Relaxed structures: P63/mmc SrCuAs(10-12) on I-42d CuInSe2(110)

2 cells of SrCuAs(10-12) on 2 of CuInSe2(110), with [1-210] along [1-10]; the film is strained by +3.3% and −3.5% in the plane and +0.3% along its normal. The learned potential PET-MAD placed the film on the substrate, for up to three pairs of terminations. DFT then relaxed up to 6 Å on each side of the interface, with the rest of the substrate held and the rest of the film rigid, and the same atoms of each slab alone.

The interface (32 As, 54 Cu, 22 In, 44 Se and 32 Sr atoms), relaxed in r2SCAN+rVV10:
184
Lattice="4.7131 6.689 0 -9.4933 6.689 0 0 0 57.6" pbc="T T F"
Se -6.941 7.616 7.269
Se 0.162 7.616 7.269
Se -2.388 4.078 7.436
Se -4.778 10.767 7.436
In -9.012 6.515 8.141
In -1.908 6.515 8.141
Cu -6.826 9.763 8.158
Cu 0.277 9.763 8.158
Cu -6.184 6.815 9.378
Cu 0.919 6.815 9.378
Se -5.91 4.343 9.482
Se 1.193 4.343 9.482
In -1.187 3.265 9.583
In -3.577 9.954 9.583
Se -3.761 7.378 9.714
Se 3.342 7.378 9.714
Se -7.209 7.451 11.482
Se -0.106 7.451 11.482
In -4.744 3.377 11.605
In 2.359 3.377 11.605
Cu -2.399 6.683 11.589
Cu 4.705 6.683 11.589
Se -2.302 4.273 11.74
Se -4.692 10.962 11.74
Se -1.115 0.937 13.53
Se -3.506 7.626 13.53
Cu -1.195 3.345 13.654
In -5.942 6.689 13.654
In 1.161 6.689 13.654
Cu -3.585 10.034 13.654
Se 1.099 4.08 13.777
Se -1.291 10.769 13.777
Se -2.453 4.08 15.576
Se -4.843 10.769 15.576
In 0 0 15.699
Cu -4.747 3.344 15.699
Cu 2.357 3.344 15.699
In -2.39 6.689 15.699
Se -7.057 7.626 15.823
Se 0.046 7.626 15.823
Se -5.862 4.282 17.621
Se 1.241 4.282 17.621
In -1.195 3.345 17.745
Cu -5.942 6.689 17.745
Cu 1.161 6.689 17.745
In -3.585 10.034 17.745
Se -3.648 7.424 17.869
Se 3.455 7.424 17.869
Se -7.199 7.424 19.667
Se -0.096 7.424 19.667
Cu 0 0 19.791
In -4.747 3.344 19.791
In 2.357 3.344 19.791
Cu -2.39 6.689 19.791
Se -2.31 4.282 19.914
Se -4.701 10.971 19.914
Se -1.115 0.937 21.713
Se -3.506 7.626 21.713
Cu -1.195 3.345 21.836
In -5.942 6.689 21.836
In 1.161 6.689 21.836
Cu -3.585 10.034 21.836
Se 1.099 4.08 21.96
Se -1.291 10.769 21.96
Se -2.533 4.121 23.656
Cu -7.058 9.945 23.774
Se -4.811 10.754 23.757
In -9.45 6.665 23.871
Se -0.007 7.706 23.918
Cu -4.828 3.437 23.973
In -2.45 6.732 23.967
Se -7.013 7.582 24.048
In -1.098 3.246 25.629
Se 1.31 4.263 25.639
Cu 1.292 6.644 25.596
Se -5.931 4.397 25.894
In -3.612 10.075 25.975
Cu -5.984 6.808 26.118
Se 3.54 7.372 26.067
Se -3.668 7.485 26.211
Se 0.115 7.296 27.542
Se -2.282 4.333 27.587
In 0.087 9.846 27.81
Cu -2.168 6.748 28.024
In 1.893 3.643 28.099
Se -7.217 7.59 28.163
Se -4.851 11.005 28.199
Cu -0.145 0.16 28.279
Cu 0.712 1.986 29.882
Cu 3.026 5.41 29.892
As -5.09 3.61 30.32
As -2.672 6.912 30.314
Sr -5.241 8.71 30.384
Sr -1.902 3.871 30.484
Sr -7.673 5.455 30.452
Sr 0.413 7.216 30.464
As -0.959 0.698 30.903
As 1.366 4.048 30.913
Cu -4.555 5.76 31.075
Cu -2.224 9.077 31.085
Cu -2.32 1.65 32.768
Cu 0.014 5.018 32.807
As -5.932 6.705 32.84
As -3.583 10.057 32.834
Sr 0.915 1.868 33.258
Sr -5.04 3.57 33.342
Sr 3.278 5.227 33.253
Sr -2.686 6.921 33.334
Cu -7.766 5.495 33.748
Cu -5.409 8.839 33.74
As -1.773 3.762 33.757
As 0.592 7.12 33.761
Cu -3.12 4.722 35.598
As -9.046 6.397 35.602
Cu -0.763 8.067 35.598
As -6.689 9.742 35.602
Sr -2.272 1.621 36.073
Sr 0.084 4.965 36.073
Sr -5.84 6.637 36.073
Sr -3.484 9.981 36.073
Cu 0.931 1.867 36.545
As -4.994 3.541 36.544
Cu 3.287 5.212 36.545
As -2.638 6.886 36.544
As -0.401 2.808 38.391
Cu -6.325 4.478 38.387
As 1.956 6.153 38.391
Cu -3.968 7.822 38.387
Sr -3.121 4.721 38.861
Sr -9.045 6.392 38.861
Sr -0.764 8.065 38.861
Sr -6.689 9.737 38.861
Cu -2.274 1.623 39.334
Cu 0.082 4.967 39.334
As -5.843 6.641 39.332
As -3.486 9.986 39.332
As -3.606 2.564 41.179
As -1.249 5.908 41.179
Cu -7.173 7.578 41.175
Cu -4.816 10.922 41.175
Sr -0.4 2.804 41.65
Sr -6.325 4.476 41.65
Sr 1.956 6.148 41.65
Sr -3.969 7.821 41.65
Cu -3.123 4.723 42.122
As -9.047 6.397 42.121
Cu -0.766 8.067 42.122
As -6.691 9.742 42.121
Cu -0.884 0.645 43.964
Cu 1.472 3.989 43.964
As -4.454 5.664 43.968
As -2.097 9.008 43.968
Sr -3.605 2.559 44.438
Sr -1.249 5.904 44.438
Sr -7.174 7.576 44.438
Sr -4.817 10.921 44.438
As -0.402 2.808 44.91
Cu -6.327 4.479 44.911
As 1.954 6.153 44.91
Cu -3.971 7.823 44.911
Cu -1.693 3.713 46.746
Cu 0.664 7.057 46.746
As -7.665 5.42 46.773
As -5.308 8.765 46.773
Sr -0.854 0.62 47.167
Sr 1.503 3.965 47.167
Sr -4.429 5.64 47.2
Sr -2.072 8.985 47.2
As -3.527 2.504 47.691
As -1.171 5.848 47.691
Cu -7.136 7.548 47.733
Cu -4.779 10.893 47.733
Cu -4.918 3.481 49.508
Cu -2.561 6.825 49.508
As 1.036 1.791 49.608
As 3.393 5.136 49.608
Sr -1.812 3.794 49.955
Sr 0.545 7.138 49.955
Sr -7.474 5.282 50.106
Sr -5.118 8.627 50.106
Cu -0.734 0.536 50.209
Cu 1.623 3.88 50.209
As -4.403 5.622 50.355
As -2.047 8.967 50.355

The strained slab of P63/mmc SrCuAs(10-12) alone (32 As, 32 Cu and 32 Sr atoms), relaxed in r2SCAN+rVV10:
96
Lattice="4.7131 6.689 0 -9.4933 6.689 0 0 0 33.6" pbc="T T F"
As -5.058 3.583 6.71
As -2.701 6.927 6.71
Cu 0.65 2.065 6.769
Cu 3.006 5.41 6.769
Sr -2.015 3.941 6.918
Sr 0.342 7.286 6.918
Sr -7.651 5.41 7.124
Sr -5.294 8.754 7.124
As -0.977 0.708 7.45
As 1.38 4.053 7.45
Cu -4.57 5.742 7.534
Cu -2.214 9.087 7.534
Cu -2.333 1.662 9.31
Cu 0.024 5.007 9.31
As -5.947 6.712 9.368
As -3.591 10.057 9.368
Sr -5.035 3.566 9.824
Sr -2.678 6.911 9.824
Sr 0.889 1.896 9.864
Sr 3.246 5.24 9.864
As -1.781 3.776 10.275
Cu -7.773 5.496 10.306
As 0.576 7.12 10.275
Cu -5.416 8.84 10.306
Cu -3.125 4.723 12.142
As -9.051 6.398 12.146
Cu -0.769 8.068 12.142
As -6.695 9.743 12.146
Sr -2.278 1.622 12.616
Sr 0.079 4.966 12.616
Sr -5.846 6.638 12.617
Sr -3.489 9.982 12.617
Cu 0.925 1.868 13.089
As -5 3.542 13.088
Cu 3.282 5.213 13.089
As -2.643 6.887 13.088
As -0.406 2.809 14.934
Cu -6.33 4.479 14.93
As 1.95 6.154 14.934
Cu -3.973 7.823 14.93
Sr -3.126 4.722 15.405
Sr -9.05 6.394 15.405
Sr -0.769 8.066 15.405
Sr -6.694 9.738 15.405
Cu -2.279 1.624 15.878
Cu 0.077 4.968 15.878
As -5.848 6.643 15.876
As -3.491 9.987 15.876
As -3.611 2.565 17.723
As -1.254 5.909 17.723
Cu -7.178 7.579 17.719
Cu -4.822 10.924 17.719
Sr -0.405 2.805 18.194
Sr -6.331 4.477 18.193
Sr 1.951 6.149 18.194
Sr -3.974 7.822 18.193
Cu -3.128 4.724 18.666
As -9.053 6.398 18.665
Cu -0.771 8.069 18.666
As -6.696 9.743 18.665
Cu -0.89 0.646 20.507
Cu 1.467 3.99 20.507
As -4.459 5.665 20.511
As -2.102 9.01 20.511
Sr -3.61 2.56 20.982
Sr -1.254 5.905 20.982
Sr -7.179 7.578 20.982
Sr -4.822 10.922 20.982
As -0.408 2.809 21.453
Cu -6.332 4.48 21.455
As 1.949 6.154 21.453
Cu -3.976 7.824 21.455
Cu -1.698 3.714 23.29
As -7.67 5.422 23.317
Cu 0.659 7.058 23.29
As -5.314 8.766 23.317
Sr -0.859 0.621 23.71
Sr 1.497 3.966 23.71
Sr -4.434 5.641 23.743
Sr -2.078 8.986 23.743
As -3.532 2.505 24.235
As -1.176 5.85 24.235
Cu -7.141 7.549 24.276
Cu -4.784 10.894 24.276
Cu -4.923 3.482 26.052
Cu -2.566 6.827 26.052
As 1.031 1.792 26.152
As 3.388 5.137 26.152
Sr -1.817 3.795 26.499
Sr 0.539 7.139 26.499
Sr -7.479 5.283 26.65
Sr -5.123 8.628 26.65
Cu -0.739 0.537 26.752
Cu 1.617 3.882 26.752
As -4.408 5.623 26.898
As -2.052 8.968 26.898
